Relaxed point defects in Sn3WO6 (C2/c)

Each is one defect in a periodic cell, named by the atoms that it adds and removes. Nearby atoms may have rearranged, and its site needn't be the most stable one. Unless it was free, the lattice is the bulk crystal's, which may come from another functional.

One interstitial Cl atom (ClO72Sn36W12, charge -1), loosely relaxed in r2SCAN+rVV10:
121
Lattice="12.6835 0 0.1274 6.3418 12.0602 0.0637 -5.1439 0 12.6897" pbc="T T T"
O 8.608 0.887 0.431
O 6.777 11.013 0.389
O 8.607 8.912 0.469
O 6.759 2.912 0.611
O 15.012 4.882 0.574
O 13.132 6.903 0.677
O 2.415 1.189 0.798
O 8.826 5.307 0.84
O 15.106 9.264 0.868
O 6.437 7.389 0.989
O 12.906 3.245 1.093
W 6.914 9.281 1.138
O 12.901 11.307 1.128
W 6.929 1.125 1.219
W 13.301 5.107 1.306
Sn 0.37 1.034 1.446
Sn 10.304 7.07 1.421
Sn 3.685 2.901 1.504
O 4.969 9.358 1.511
Sn 16.312 11.006 1.55
O 4.99 1.218 1.601
Sn 6.804 5.278 1.599
Sn 3.748 7.638 1.622
Sn 10.019 3.607 1.736
O 11.372 5.23 1.716
Sn 13.097 9.132 1.662
Sn 10.026 11.615 1.791
O 7.346 9.88 2.739
O 7.459 1.322 2.886
O 13.82 5.292 2.976
Cl 8.319 7.242 3.215
O 2.711 1.244 3.579
O 9.098 4.676 3.685
O 15.293 9.359 3.706
Sn 0.15 3.362 4.822
Sn 5.968 7.299 4.754
O 5.064 9.209 4.808
Sn 6.454 10.783 4.842
Sn 12.76 11.521 4.839
O 5.156 1.135 4.886
Sn 3.364 4.943 4.915
Sn 9.729 8.934 4.946
Sn 9.756 0.904 5.002
Sn 6.437 2.822 4.958
O 11.522 5.018 4.96
Sn 12.738 6.737 5.014
W 3.101 9.095 5.244
W 3.188 1.016 5.26
W 9.58 4.867 5.361
O 3.543 7.224 5.389
O 9.897 11.235 5.469
O 10.014 3.027 5.609
O 7.685 9.13 5.604
O 7.711 1.108 5.689
O 1.359 5.073 5.675
O 3.406 2.842 5.868
O 9.761 6.724 5.877
O 1.514 0.874 6.015
O 15.944 10.865 6.044
O 7.886 4.702 6.09
O 14.109 8.805 6.094
O -0.334 3.051 6.848
O 5.909 7.206 6.842
O 12.266 11.103 6.845
O -2.222 1.039 6.969
O 4.056 5.174 6.968
O 10.348 9.128 7.074
O 6.093 2.853 7.21
O 6.055 10.836 7.215
O 12.385 6.844 7.259
O 3.922 0.774 7.41
O 3.822 8.823 7.396
O 10.271 4.706 7.517
W 4.201 6.967 7.582
W 10.573 10.95 7.613
W 10.64 2.841 7.697
Sn 7.37 9.146 7.775
Sn 7.332 1.128 7.893
Sn 4.055 2.948 7.922
Sn 0.977 5.177 7.894
O 2.264 6.859 7.938
Sn 10.342 6.946 7.947
Sn 0.939 0.423 8.029
O 8.636 10.875 7.958
Sn 4.051 10.975 7.961
O 8.684 2.759 8.057
Sn 7.385 4.438 8.146
Sn 13.606 8.503 8.143
O 4.732 6.796 9.248
O -1.538 2.631 9.252
O 11.094 10.785 9.292
O 6.571 2.859 9.941
O 0.202 6.847 9.884
O 6.496 10.828 10.013
Sn 3.909 0.559 11.085
Sn 3.973 8.583 11.092
Sn -2.361 1.233 11.225
Sn 10.291 4.582 11.233
O 2.659 6.956 11.219
Sn 13.546 11.12 11.217
O 9.025 2.896 11.28
Sn 0.926 3.076 11.271
Sn 3.933 5.239 11.318
Sn 7.359 7.084 11.276
Sn 10.267 9.283 11.32
O 8.977 10.955 11.258
W 7.06 3.044 11.633
W 0.704 7.07 11.567
O 1.061 0.852 11.737
O 1.089 8.948 11.658
W 7.025 11.044 11.675
O 7.539 4.902 11.787
O 5.285 6.931 11.89
O -1.102 2.933 11.989
O 11.547 11.002 12.028
O 7.174 1.245 12.215
O 0.905 5.284 12.188
O 5.386 3.378 12.327
O -1.011 7.292 12.27
O 7.25 9.239 12.275
O 5.354 11.24 12.446

One interstitial Cl atom (ClO72Sn36W12, charge +1), loosely relaxed in r2SCAN+rVV10:
121
Lattice="12.6835 0 0.1274 6.3418 12.0602 0.0637 -5.1439 0 12.6897" pbc="T T T"
O 8.61 0.596 0.512
O 6.828 2.674 0.468
O 14.926 4.691 0.564
O 8.564 8.714 0.55
O 13.094 6.742 0.666
O 6.686 10.687 0.725
O 2.402 1.05 0.77
O 8.752 5.05 0.778
O 15.086 9.068 0.885
O 6.518 7.009 0.958
O 12.828 3.081 1.142
O 12.814 11.11 1.122
W 6.921 0.909 1.187
W 6.86 8.859 1.233
W 13.237 4.947 1.288
Sn 6.702 4.777 1.367
Sn 0.383 0.93 1.531
O 4.961 1.071 1.546
Sn 3.699 2.776 1.492
O 11.281 5.062 1.638
Sn 10.007 6.746 1.59
Sn 3.562 7.331 1.602
Sn 13.063 8.936 1.64
O 4.921 8.95 1.64
Sn 9.998 3.393 1.705
Sn 16.414 10.726 1.685
Sn 10.008 11.471 1.711
O 7.374 1.16 2.871
O 13.703 5.16 2.971
O 7.304 8.882 3.001
O 2.656 1.354 3.597
O 9.065 5.318 3.609
O 15.255 9.568 3.697
Cl 6.159 6.166 3.884
Sn 0.079 3.615 4.739
Sn 3.333 5.161 4.824
Sn 6.432 8.23 4.837
O 5.053 9.627 4.788
Sn 12.804 11.672 4.839
O 5.135 1.28 4.864
O 11.486 5.298 4.949
Sn 9.751 1.119 4.963
Sn 6.488 2.945 4.989
Sn 9.811 9.235 4.963
Sn 12.77 6.964 5.059
Sn 6.403 11.421 5.121
W 3.231 1.19 5.247
W 3.074 9.305 5.239
W 9.542 5.17 5.295
O 3.535 7.475 5.308
O 9.972 3.306 5.477
O 9.911 11.384 5.505
O 1.342 5.279 5.641
O 7.753 9.514 5.645
O 7.723 1.25 5.661
O 3.371 2.984 5.853
O 9.674 6.984 5.894
O 1.497 0.949 6.024
O 15.931 11.096 6.035
O 7.87 4.895 6.054
O 14.095 9.072 6.125
O 5.959 7.483 6.668
O -0.351 3.325 6.809
O 4.133 5.375 6.849
O 12.287 11.416 6.903
O 10.474 1.28 7.021
O 10.451 9.343 7.028
O 6.105 2.961 7.192
O 12.416 7.01 7.26
O 3.862 9.034 7.334
O 6.081 11.13 7.252
O 3.835 0.949 7.453
O 10.219 4.936 7.491
W 4.272 7.166 7.459
W 10.634 3.078 7.637
W 10.625 11.138 7.645
Sn 4.082 3.154 7.893
Sn 1.058 5.315 7.861
O 2.34 7.034 7.862
Sn 4.011 11.205 7.937
Sn 7.396 1.26 7.962
O 8.675 2.946 8.013
Sn 10.364 7.126 7.958
Sn 1.124 0.707 8.081
Sn 7.384 4.603 8.073
Sn 7.336 9.43 8.092
O 8.668 11.036 8.078
Sn 13.657 8.644 8.172
O 4.831 6.98 9.113
O -1.561 2.852 9.191
O 11.142 10.918 9.316
O 0.2 6.799 9.844
O 6.533 2.61 9.975
O 6.512 10.603 9.974
Sn 3.953 0.376 11.137
Sn 0.902 2.835 11.125
Sn 10.271 4.429 11.185
O 2.663 6.81 11.16
Sn 3.964 8.483 11.153
Sn -2.376 1.101 11.253
O 8.983 2.741 11.295
Sn 3.986 5.145 11.276
Sn 7.274 6.921 11.307
O 8.98 10.758 11.278
Sn 10.323 9.128 11.37
Sn 13.629 10.943 11.441
W 0.709 6.862 11.536
O 1.048 0.642 11.717
W 7.032 2.831 11.653
W 7.031 10.849 11.657
O 7.389 4.692 11.81
O 1.051 8.724 11.824
O -1.105 2.804 11.942
O 0.946 5.024 11.991
O 5.233 6.835 11.995
O 11.585 10.805 12.075
O 7.236 1.023 12.284
O -0.986 6.975 12.302
O 7.235 9.053 12.267
O 5.332 3.01 12.384
O 5.333 11.033 12.398

One interstitial Cl atom (ClO72Sn36W12, atomic moments summing to 0.8 μB), loosely relaxed in r2SCAN+rVV10:
121
Lattice="12.6835 0 0.1274 6.3418 12.0602 0.0637 -5.1439 0 12.6897" pbc="T T T"
O 8.575 0.862 0.479
O 14.937 4.961 0.5
O 8.558 9.11 0.479
O 6.745 2.918 0.599
O 13.081 6.984 0.638
O 6.595 10.998 0.629
O 2.356 1.177 0.776
O 8.839 5.252 0.78
O 14.974 9.602 0.842
O 12.867 3.321 1.109
O 6.622 7.323 1.054
O 12.788 11.348 1.078
W 6.859 1.138 1.225
W 6.852 9.177 1.229
W 13.265 5.187 1.277
Sn 0.332 1.098 1.502
Sn 3.571 2.89 1.493
Sn 10.018 6.96 1.514
Sn 16.424 11.156 1.488
O 4.931 1.251 1.587
Sn 6.858 5.084 1.605
O 11.327 5.302 1.646
Sn 16.007 7.932 1.624
Sn 12.967 9.217 1.585
O 4.875 9.275 1.561
Sn 10.057 3.612 1.728
Sn 9.967 11.618 1.725
Cl 4.358 6.1 2.67
O 7.395 1.308 2.89
O 13.779 5.377 2.947
O 7.337 9.413 2.905
O 2.747 1.161 3.602
O 9.12 5.19 3.624
O 15.446 8.999 3.673
Sn 0.155 3.437 4.753
Sn 6.556 7.368 4.845
Sn 9.747 0.914 4.944
O 5.167 1.077 4.933
O 5.192 8.982 4.885
Sn 6.394 10.742 4.935
Sn 12.798 11.472 4.887
Sn 6.43 2.781 4.973
O 11.536 5.087 4.958
Sn 9.751 8.939 4.956
Sn 3.412 4.807 5.105
Sn 12.803 6.793 5.051
W 3.209 0.914 5.284
W 9.584 4.959 5.303
W 3.25 8.89 5.252
O 9.98 3.095 5.444
O 3.608 7.029 5.51
O 10.015 11.112 5.478
O 7.726 1.054 5.698
O 1.362 5.091 5.691
O 7.735 9.1 5.709
O 3.425 10.717 5.795
O 9.73 6.757 5.936
O 1.523 0.574 5.967
O 3.284 2.66 6.02
O 7.892 4.71 6.031
O 14.243 8.715 6.124
O -0.346 3.011 6.751
O 5.98 6.996 6.851
O 12.346 11.047 6.904
O 10.427 1.037 6.999
O 10.446 9.056 7.004
O 6.093 2.808 7.213
O 4.053 5.033 7.175
O 6.087 10.815 7.205
O 12.444 6.845 7.306
O 3.943 8.732 7.411
O 3.939 0.64 7.455
O 10.29 4.706 7.474
W 10.646 2.841 7.619
W 4.294 6.874 7.628
W 10.645 10.849 7.628
Sn 7.374 1.113 7.909
Sn 1.014 5.161 7.916
Sn 7.346 9.125 7.9
Sn 4.049 10.943 7.877
Sn 1.045 0.374 8.033
O 8.69 2.757 7.986
Sn 4.085 2.851 8.037
O 2.34 6.804 8.02
Sn 10.403 6.926 7.986
O 8.694 10.752 8.015
Sn 7.396 4.438 8.089
Sn 13.733 8.481 8.184
O -1.537 2.608 9.166
O 4.826 6.762 9.311
O 11.157 10.574 9.307
O 6.464 10.916 9.939
O 6.539 2.816 9.959
O 0.187 6.809 9.967
Sn 3.85 0.7 11.131
O 8.947 11.048 11.147
Sn -2.445 1.255 11.187
Sn 10.298 4.605 11.189
Sn 3.962 5.338 11.238
O 2.64 6.983 11.243
Sn 3.886 8.685 11.153
Sn 10.264 9.435 11.17
O 8.988 2.958 11.268
Sn 0.879 3.132 11.257
Sn 7.247 7.13 11.279
Sn 13.609 11.148 11.358
W 7.029 3.057 11.639
W 0.675 7.052 11.644
W 6.989 11.122 11.611
O 1.071 0.915 11.711
O 7.386 4.918 11.775
O 1.04 8.929 11.755
O -1.15 2.951 11.965
O 5.216 7.052 12.014
O 11.545 11.095 11.991
O 7.195 9.322 12.202
O 7.233 1.253 12.253
O 0.887 5.259 12.264
O 5.341 3.226 12.372
O -1.008 7.271 12.373
O 5.313 11.345 12.355

One interstitial N atom (NO72Sn36W12, charge -3), loosely relaxed in r2SCAN+rVV10:
121
Lattice="12.6835 0 0.1274 6.3418 12.0602 0.0637 -5.1439 0 12.6897" pbc="T T T"
O 13.051 6.818 0.406
O 8.621 0.932 0.51
O 8.622 8.942 0.466
O 6.713 2.9 0.608
O 6.747 10.926 0.605
O 14.939 4.906 0.719
O 2.377 1.268 0.79
O 12.577 3.239 0.838
O 8.851 5.167 0.825
O 15.102 9.028 0.938
O 6.59 7.266 1.092
O 12.87 11.314 1.116
W 6.905 1.065 1.22
W 6.932 9.143 1.223
Sn 0.312 1.207 1.413
O 4.94 1.219 1.589
Sn 3.66 2.929 1.558
Sn 10.363 3.437 1.597
Sn 6.838 4.998 1.581
Sn 10.043 6.834 1.553
Sn 13.066 8.613 1.589
O 4.98 9.215 1.622
Sn 3.777 7.432 1.741
Sn 16.266 10.783 1.701
Sn 9.964 11.64 1.743
W 13.42 5.255 1.79
O 11.448 5.265 1.864
O 7.375 1.293 2.913
O 1.179 3.937 2.886
N 13.832 6.621 2.889
O 7.427 9.372 2.905
O 2.716 1.234 3.578
O 9.038 5.365 3.625
O 15.436 9.37 3.696
Sn 0.016 3.379 4.707
Sn 3.336 5.038 4.814
O 11.49 5.148 4.84
Sn 6.452 7.54 4.765
Sn 12.869 11.565 4.838
O 5.169 1.123 4.877
Sn 6.459 2.803 4.938
Sn 12.744 6.905 4.863
O 5.185 9.23 4.876
Sn 6.495 10.884 4.937
Sn 9.767 1.05 4.973
Sn 9.779 9.027 4.958
W 3.221 9.107 5.248
W 3.212 1.038 5.254
W 9.557 5.095 5.28
O 3.629 7.248 5.357
O 9.9 3.225 5.497
O 1.332 5.16 5.542
O 9.907 11.233 5.47
O 7.74 1.15 5.653
O 7.734 9.175 5.686
O 3.409 2.852 5.828
O 9.739 6.875 5.929
O 3.391 10.91 5.879
O 1.541 0.86 6.029
O 7.841 4.88 5.996
O 14.227 8.853 6.097
O 5.982 7.147 6.782
O 12.31 11.153 6.849
O -0.399 3.324 6.882
O 4.058 5.176 6.897
O 10.477 1.201 7.031
O 10.418 9.186 7.025
O 6.092 2.885 7.164
O 6.111 10.952 7.195
O 3.94 0.799 7.407
O 12.423 6.847 7.379
O 3.954 8.848 7.389
O 10.159 4.855 7.496
W 4.281 6.967 7.522
W 10.643 10.994 7.619
W 10.599 2.993 7.675
Sn 1.055 5.169 7.757
Sn 4.069 3.035 7.878
O 2.339 6.891 7.877
Sn 7.376 9.24 7.903
Sn 4.077 11.048 7.914
O 8.638 2.88 8.031
Sn 7.359 4.575 8.016
Sn 10.399 7.014 8.003
O 8.677 10.905 8.007
Sn 1.032 0.496 8.076
Sn 7.331 1.24 8.052
Sn 13.662 8.487 8.145
O -1.609 2.75 9.226
O 4.785 6.722 9.186
O 11.146 10.781 9.29
O 6.53 2.457 9.881
O 0.211 6.794 9.959
O 6.561 10.914 9.983
Sn 3.915 0.529 11.182
Sn -2.364 1.29 11.234
O 7.314 4.807 11.213
O 2.675 6.963 11.219
Sn 7.238 7.008 11.161
Sn 4.032 8.563 11.157
O 8.974 2.899 11.307
Sn 0.891 3.059 11.265
Sn 3.889 5.205 11.284
Sn 10.156 4.66 11.354
Sn 10.299 9.227 11.411
O 9.002 10.895 11.352
Sn 13.567 11.146 11.402
W 7.003 3.023 11.531
W 0.732 7.012 11.625
O 1.124 0.858 11.749
W 7.034 11.021 11.693
O 1.031 8.865 11.797
O -1.148 2.99 11.998
O 5.225 6.871 11.98
O 11.537 10.922 12.124
O 7.167 1.125 12.183
O 5.248 3.264 12.174
O 1.021 5.208 12.215
O 7.167 9.234 12.194
O -0.959 7.098 12.388
O 5.343 11.3 12.409

One interstitial N atom (NO72Sn36W12, charge -1), loosely relaxed in r2SCAN+rVV10:
121
Lattice="12.6835 0 0.1274 6.3418 12.0602 0.0637 -5.1439 0 12.6897" pbc="T T T"
O 8.529 0.92 0.466
O 8.542 8.968 0.478
O 6.627 2.907 0.619
O 14.865 4.832 0.573
O 6.654 10.952 0.608
O 13.018 6.91 0.663
O 2.307 1.215 0.812
O 8.657 5.171 0.851
O 15.006 9.22 0.928
O 12.775 3.244 1.123
O 6.491 7.29 1.077
O 12.829 11.292 1.121
W 6.83 1.105 1.217
W 6.852 9.151 1.228
W 13.193 5.111 1.279
Sn 3.607 2.917 1.428
Sn 0.278 1.069 1.504
O 4.889 1.195 1.56
Sn 6.632 5.059 1.572
Sn 9.921 6.857 1.568
Sn 12.968 9.102 1.624
O 4.897 9.254 1.594
Sn 16.276 10.925 1.625
Sn 9.943 3.532 1.747
O 11.222 5.209 1.654
Sn 3.59 7.596 1.709
Sn 9.893 11.632 1.74
O 7.338 1.299 2.892
O 7.356 9.376 2.899
O 13.671 5.343 2.963
O 2.77 1.222 3.578
O 9.081 5.116 3.649
O 15.446 9.248 3.723
Sn 0.179 3.467 4.696
Sn 6.487 7.49 4.837
O 5.232 1.132 4.893
Sn 3.483 4.983 4.9
O 11.538 5.113 4.903
Sn 9.802 9.027 4.939
O 5.213 9.169 4.923
Sn 12.878 11.543 4.854
Sn 9.858 0.976 5.019
Sn 6.513 2.826 4.965
Sn 12.826 6.795 5.006
Sn 6.501 10.844 4.97
W 3.275 1.015 5.25
W 9.595 5.03 5.341
W 3.25 9.039 5.279
O 3.678 7.174 5.397
O 10.009 11.216 5.451
O 10.004 3.154 5.606
O 1.433 5.102 5.585
O 7.8 1.121 5.682
O 7.777 9.149 5.696
O 3.461 2.816 5.868
O 9.756 6.849 5.858
O 3.407 10.839 5.887
O 1.591 0.8 5.991
O 7.894 4.791 6.061
O 14.253 8.771 6.13
O -0.296 3.136 6.718
O -2.182 1.069 6.91
O 4.179 5.119 6.941
O 6.026 7.14 6.855
O 12.393 11.19 6.884
O 10.536 9.16 6.972
O 6.189 2.845 7.203
O 6.165 10.917 7.211
O 12.482 6.804 7.263
O 3.972 0.754 7.421
O 10.267 4.878 7.396
O 3.935 8.772 7.436
W 4.319 6.923 7.589
W 10.702 10.947 7.623
W 10.703 2.966 7.659
Sn 1.028 5.057 7.821
Sn 7.465 1.144 7.895
Sn 4.149 2.973 7.924
O 2.377 6.763 7.936
Sn 7.4 9.209 7.924
Sn 4.128 11.098 7.931
Sn 1.149 0.492 8.044
Sn 10.452 6.969 7.973
O 8.75 10.835 7.987
O 8.775 2.816 8.068
Sn 7.458 4.484 8.113
Sn 13.77 8.424 8.178
O -1.301 2.063 9.18
N -1.377 3.578 9.22
O 4.821 6.687 9.264
O 11.196 10.704 9.296
O 0.129 6.811 9.929
O 6.459 2.809 9.965
O 6.494 10.844 9.969
Sn 3.868 0.569 11.145
Sn 10.173 4.627 11.097
Sn -2.542 1.226 11.196
O 8.913 2.933 11.212
Sn 0.805 3.058 11.214
O 2.587 6.934 11.233
Sn 3.89 8.597 11.156
Sn 3.859 5.248 11.285
Sn 7.176 7.065 11.302
O 8.934 10.949 11.281
Sn 10.213 9.277 11.354
Sn 13.521 11.091 11.363
W 6.953 3.012 11.646
W 0.625 7.034 11.604
O 1.021 0.852 11.734
O 1.019 8.898 11.743
W 6.967 11.056 11.654
O 7.316 4.871 11.822
O -1.221 2.931 11.933
O 5.144 6.941 12.048
O 11.486 10.975 12.099
O 7.174 1.211 12.248
O 0.814 5.233 12.211
O 7.164 9.246 12.261
O 5.263 3.192 12.376
O -1.045 7.256 12.361
O 5.289 11.263 12.39

One interstitial N atom (NO72Sn36W12, charge +1), loosely relaxed in r2SCAN+rVV10:
121
Lattice="12.6835 0 0.1274 6.3418 12.0602 0.0637 -5.1439 0 12.6897" pbc="T T T"
O 8.468 0.414 0.533
O 2.314 4.739 0.476
O 13.258 6.838 0.503
O 6.924 10.745 0.583
O 6.791 2.631 0.67
O 8.669 8.433 0.683
O 2.31 1.262 0.778
O 8.842 5.356 0.829
O 15.052 9.099 0.942
O 6.404 7.122 1.147
Sn 13.059 8.817 1.204
O 12.702 10.899 1.233
W 6.804 0.873 1.284
O 12.79 3.231 1.271
W 13.332 5.024 1.268
Sn 10.15 7 1.286
W 6.867 8.993 1.264
Sn 0.424 0.923 1.555
O 4.947 0.869 1.637
Sn 6.819 5.047 1.63
O 4.968 9.174 1.576
O 11.337 5.372 1.657
Sn 3.718 7.447 1.67
Sn 16.269 10.875 1.673
Sn 3.668 2.534 1.755
Sn 10.095 3.677 1.795
Sn 10.401 10.669 1.846
N 11.245 8.556 2.042
O 7.372 1.041 2.941
O 13.761 5.363 2.944
O 7.362 9.227 2.927
O 2.676 1.409 3.578
O 9.142 5.736 3.568
O 15.315 9.341 3.682
Sn 0.113 3.61 4.679
Sn 6.414 7.555 4.806
O 5.123 9.245 4.843
Sn 9.723 1.098 4.9
O 5.124 1.239 4.871
Sn 6.47 2.854 4.94
Sn 3.428 5.095 4.915
O 11.516 5.302 4.902
Sn 12.714 11.58 4.878
Sn 12.836 6.944 4.977
Sn 9.723 9.111 5.016
Sn 6.422 10.913 4.957
W 9.558 5.255 5.228
W 3.175 9.173 5.222
W 3.17 1.145 5.258
O 9.857 3.382 5.331
O 3.531 7.314 5.42
O 9.899 11.351 5.502
O 1.393 5.226 5.591
O 7.707 1.159 5.668
O 7.676 9.215 5.706
O 3.364 2.948 5.875
O 7.844 5.073 5.939
O 16.091 10.99 5.914
O 1.468 0.947 5.963
O 9.779 7.017 5.952
O 14.188 9.031 6.152
O -0.418 3.294 6.689
O 5.931 7.269 6.838
O 10.406 1.281 6.944
O 12.267 11.364 6.948
O 4.064 5.278 6.985
O 6.088 2.953 7.147
O 10.431 9.314 7.073
O 12.449 6.967 7.249
O 6.069 10.999 7.155
O 3.817 0.911 7.424
O 10.193 4.938 7.404
O 3.881 8.949 7.405
W 10.585 3.078 7.564
W 4.241 7.091 7.578
W 10.576 11.111 7.663
Sn 1.047 5.262 7.825
Sn 7.389 1.252 7.9
O 8.632 2.971 7.896
Sn 4.068 3.093 7.918
O 2.297 6.975 7.943
Sn 7.342 9.293 7.91
Sn 4.04 11.157 7.856
Sn 0.984 0.595 7.987
Sn 7.348 4.638 7.952
Sn 10.431 7.081 7.994
O 8.62 10.986 7.989
Sn 13.66 8.617 8.142
O -1.605 2.892 9.109
O 4.739 6.918 9.266
O 11.062 10.927 9.359
O 0.19 6.663 9.946
O 6.424 10.811 9.864
O 6.478 2.705 10.035
Sn 7.356 6.848 11.086
Sn 3.848 8.528 11.141
Sn 3.96 0.464 11.195
Sn 10.34 4.409 11.204
Sn 4.006 5.179 11.25
O 2.652 6.775 11.219
O 8.963 10.888 11.184
O 8.965 2.793 11.303
Sn 0.928 2.924 11.309
Sn 10.288 9.229 11.262
Sn -2.4 1.134 11.402
Sn 13.603 10.972 11.384
W 7 10.881 11.518
W 0.7 6.862 11.61
W 7.026 2.883 11.686
O 0.893 0.623 11.829
O 1.164 8.727 11.797
O -1.088 2.82 11.914
O 7.426 4.753 11.872
O 5.315 6.92 11.908
O 7.479 9.019 11.887
O 11.566 10.852 12.118
O 0.924 5.071 12.247
O 7.21 1.093 12.311
O -0.988 7.127 12.329
O 5.387 10.635 12.391
O 5.355 3.148 12.486

One interstitial N atom (NO72Sn36W12, charge +3), loosely relaxed in r2SCAN+rVV10:
121
Lattice="12.6835 0 0.1274 6.3418 12.0602 0.0637 -5.1439 0 12.6897" pbc="T T T"
O 8.957 0.816 0.542
O 7.141 2.961 0.539
O 13.312 7.112 0.643
O 2.671 1.251 0.832
O 2.484 5.15 0.803
O 15.392 9.311 0.922
O 7.371 10.874 0.898
O 8.937 5.347 0.996
O 9.158 8.437 0.993
O 13.126 11.381 1.124
W 7.218 1.172 1.197
O 6.757 7.252 1.291
O 13.027 3.541 1.44
W 13.413 5.391 1.424
Sn 3.931 2.925 1.542
W 7.202 9.08 1.522
O 5.283 1.315 1.601
Sn 6.906 5.039 1.641
Sn 16.552 11.07 1.58
Sn 0.703 1.074 1.695
Sn 13.31 9.169 1.656
Sn 10.359 11.64 1.719
Sn 10.297 3.688 1.82
O 11.393 5.542 1.787
Sn 3.947 7.681 1.756
O 5.411 9.35 1.957
Sn 9.955 6.915 2.135
O 7.698 1.443 2.883
O 13.599 6.056 3.154
O 7.968 9.132 3.171
O 2.467 0.981 3.453
O 15.321 9.246 3.542
O 8.856 5.7 3.577
N 10.892 7.996 3.75
O 4.91 0.928 4.718
Sn 12.477 3.473 4.712
Sn 3.048 4.957 4.728
Sn 12.549 11.32 4.737
Sn 9.415 0.971 4.793
O 11.21 5.162 4.766
Sn 12.42 6.822 4.837
Sn 6.069 7.327 4.822
Sn 6.132 2.66 4.852
O 4.858 9.099 4.916
Sn 9.41 8.845 4.975
Sn 6.242 10.787 4.978
W 2.982 0.788 5.132
W 2.961 8.912 5.108
O 9.567 3.172 5.193
O 3.457 7.033 5.237
O 9.808 10.895 5.223
W 9.199 5.026 5.259
O 1.036 5.088 5.507
O 7.435 1.036 5.599
O 13.78 8.276 5.563
O 3.039 2.568 5.72
O 7.474 9.025 5.703
O 1.322 0.376 5.846
O 7.484 4.784 5.8
O 9.293 6.845 5.947
O 15.504 10.626 5.973
O -0.734 3.094 6.556
O 12.134 11.005 6.748
O 3.847 4.97 6.814
O 5.655 7.13 6.842
O 10.296 8.988 6.907
O 10.109 1.053 6.96
O 12.09 6.772 7.033
O 3.697 0.564 7.207
O 5.787 2.728 7.156
O 9.881 4.752 7.204
O 5.816 10.738 7.182
O 3.405 8.622 7.279
W 10.295 2.843 7.507
W 3.934 6.754 7.488
W 10.449 10.803 7.541
Sn 0.61 5.025 7.653
O 1.996 6.615 7.733
Sn 7.129 1.033 7.771
O 8.36 2.787 7.792
Sn 3.732 2.855 7.758
Sn 3.737 10.833 7.842
Sn 10.134 6.939 7.916
Sn 13.506 8.376 7.859
Sn 7.109 9.029 7.901
O 8.509 10.659 7.884
Sn 0.859 0.277 7.998
Sn 7.028 4.399 7.999
O -1.841 2.828 9.029
O 4.432 6.556 9.142
O 11.023 10.691 9.186
O 0.48 7.169 10.041
O 6.784 10.973 9.965
O 6.852 3.034 10.142
Sn 4.246 0.522 11.147
Sn 1.176 3.101 11.222
Sn -2.185 1.316 11.315
Sn 7.531 7.114 11.285
O 9.281 10.945 11.339
Sn 4.222 5.268 11.383
O 2.921 6.953 11.385
Sn 10.561 9.203 11.402
Sn 10.543 4.736 11.491
Sn 4.3 8.57 11.533
Sn 1.355 11.059 11.475
O 9.28 3.073 11.59
W 7.33 11.121 11.641
O 1.482 0.935 11.735
W 1.029 7.11 11.699
W 7.33 3.103 11.823
O 5.543 6.883 11.859
O -0.849 3.018 12.03
O 7.728 5.002 12.089
O 11.939 10.936 12.124
O 1.005 5.319 12.232
O 1.643 8.953 12.152
O 7.397 9.342 12.235
O 7.528 1.312 12.382
O -0.631 7.575 12.44
O 5.651 11.488 12.358
O 5.631 3.364 12.527
